Relaxed surfaces of BaCuSn2 (Cmcm)

Miller indices refer to the conventional cell with roughly a = 4.7 Å, b = 18.9 Å, c = 4.6 Å. A slab's termination, or an adsorbate's site, needn't be the most stable one. Unless it was free, the lattice is the bulk crystal's, which may come from another functional.

A (110) slab (6 Ba, 6 Cu and 12 Sn atoms), relaxed in LDA:
24
Lattice="4.5968 0 0 0 9.7285 0 0 0 28.4591" pbc="T T F"
Ba 1.149 7.541 7.986
Sn 3.448 5.036 8.597
Cu 1.149 3.894 9.077
Sn 1.149 1.358 9.151
Sn 3.448 9.52 9.746
Cu 3.448 7.02 10.482
Sn 1.149 5.727 10.868
Ba 3.448 3.059 11.452
Ba 1.149 8.895 12.398
Sn 3.448 6.29 13.13
Cu 1.149 4.975 13.404
Sn 1.149 2.499 14.045
Sn 3.448 0.893 14.414
Cu 3.448 8.144 15.055
Sn 1.149 6.83 15.33
Ba 3.448 4.225 16.061
Ba 1.149 0.332 17.007
Sn 3.448 7.393 17.591
Cu 1.149 6.1 17.977
Sn 1.149 3.599 18.713
Sn 3.448 2.033 19.308
Cu 3.448 9.226 19.382
Sn 1.149 8.083 19.862
Ba 3.448 5.578 20.473

A (131) slab (8 Ba, 8 Cu and 16 Sn atoms), relaxed in LDA:
32
Lattice="6.5668 0 0 1.5431 10.6486 0 0 0 26.2185" pbc="T T F"
Ba 2.528 6.034 8.445
Sn 7.694 9.265 8.509
Cu 5.878 4.858 8.62
Sn 4.217 2.921 8.839
Ba 4.216 10.518 8.778
Sn 0.959 2.891 8.854
Sn 5.796 7.324 9.008
Cu 5.879 0.948 9.564
Cu 2.601 3.444 10.92
Sn 4.006 8.03 11.146
Sn 0.936 1.525 11.625
Sn 4.258 1.506 11.599
Ba 5.832 4.68 11.587
Ba 7.364 9.049 11.927
Sn 2.556 5.748 11.999
Cu 4.148 10.277 12.464
Cu 5.899 1.912 13.754
Sn 7.491 6.441 14.22
Ba 2.684 3.139 14.292
Sn 1.001 0.016 14.593
Sn 4.246 0.035 14.619
Ba 4.215 7.509 14.632
Sn 6.042 4.159 15.072
Cu 7.446 8.745 15.298
Cu 2.625 0.593 16.655
Sn 4.252 4.865 17.21
Ba 5.831 1.671 17.44
Sn 2.522 9.298 17.364
Sn 5.831 9.268 17.379
Cu 4.17 7.331 17.599
Sn 2.353 2.924 17.709
Ba 0.953 6.155 17.774

A (100) slab (10 Ba, 10 Cu and 20 Sn atoms), relaxed in LDA:
40
Lattice="4.5968 0 0 0 18.8833 0 0 0 25.1794" pbc="T T F"
Sn 1.149 8.615 7.701
Sn 3.448 10.269 7.701
Ba 1.149 2.348 7.905
Sn 3.448 4.897 7.918
Sn 1.149 13.986 7.918
Ba 3.448 16.535 7.905
Cu 1.149 6.112 8.143
Cu 3.448 12.771 8.143
Sn 3.448 0.844 10.049
Sn 1.149 18.039 10.049
Cu 3.448 3.409 10.217
Ba 3.448 7.469 10.222
Ba 1.149 11.414 10.222
Cu 1.149 15.474 10.217
Sn 1.149 4.723 10.32
Sn 3.448 14.16 10.32
Ba 1.149 1.955 12.59
Sn 3.448 4.698 12.59
Cu 1.149 6.064 12.59
Sn 1.149 8.62 12.59
Sn 3.448 10.263 12.59
Cu 3.448 12.819 12.59
Sn 1.149 14.186 12.59
Ba 3.448 16.928 12.59
Sn 1.149 4.723 14.86
Sn 3.448 14.16 14.86
Cu 3.448 3.409 14.962
Ba 3.448 7.469 14.957
Ba 1.149 11.414 14.957
Cu 1.149 15.474 14.962
Sn 3.448 0.844 15.13
Sn 1.149 18.039 15.13
Cu 1.149 6.112 17.037
Cu 3.448 12.771 17.037
Ba 1.149 2.348 17.275
Sn 3.448 4.897 17.261
Sn 1.149 13.986 17.261
Ba 3.448 16.535 17.275
Sn 1.149 8.615 17.479
Sn 3.448 10.269 17.479

A (150) slab (8 Ba, 8 Cu and 16 Sn atoms), relaxed in LDA:
32
Lattice="4.5968 0 0 0 15.0533 0 0 0 26.0894" pbc="T T F"
Sn 1.149 6.066 8.014
Sn 3.448 12.112 8.003
Ba 3.448 8.611 8.3
Cu 3.448 14.62 8.67
Ba 1.149 2.284 8.795
Cu 1.149 11.319 9.068
Sn 3.448 4.9 9.179
Sn 1.149 13.867 9.342
Sn 1.149 9.443 10.741
Sn 3.448 0.72 10.97
Cu 3.448 3.376 11.274
Ba 3.448 12.179 11.61
Ba 1.149 5.944 11.662
Cu 1.149 14.902 11.902
Sn 3.448 8.591 12.165
Sn 1.149 2.502 12.303
Sn 3.448 4.36 13.786
Sn 1.149 13.324 13.924
Cu 3.448 7.014 14.188
Ba 3.448 0.918 14.427
Ba 1.149 9.737 14.48
Cu 1.149 3.486 14.816
Sn 1.149 6.142 15.12
Sn 3.448 12.472 15.349
Sn 3.448 8.049 16.748
Sn 1.149 1.962 16.911
Cu 3.448 10.596 17.021
Ba 3.448 4.578 17.295
Cu 1.149 7.296 17.419
Ba 1.149 13.304 17.789
Sn 3.448 0.797 18.075
Sn 1.149 9.804 18.087
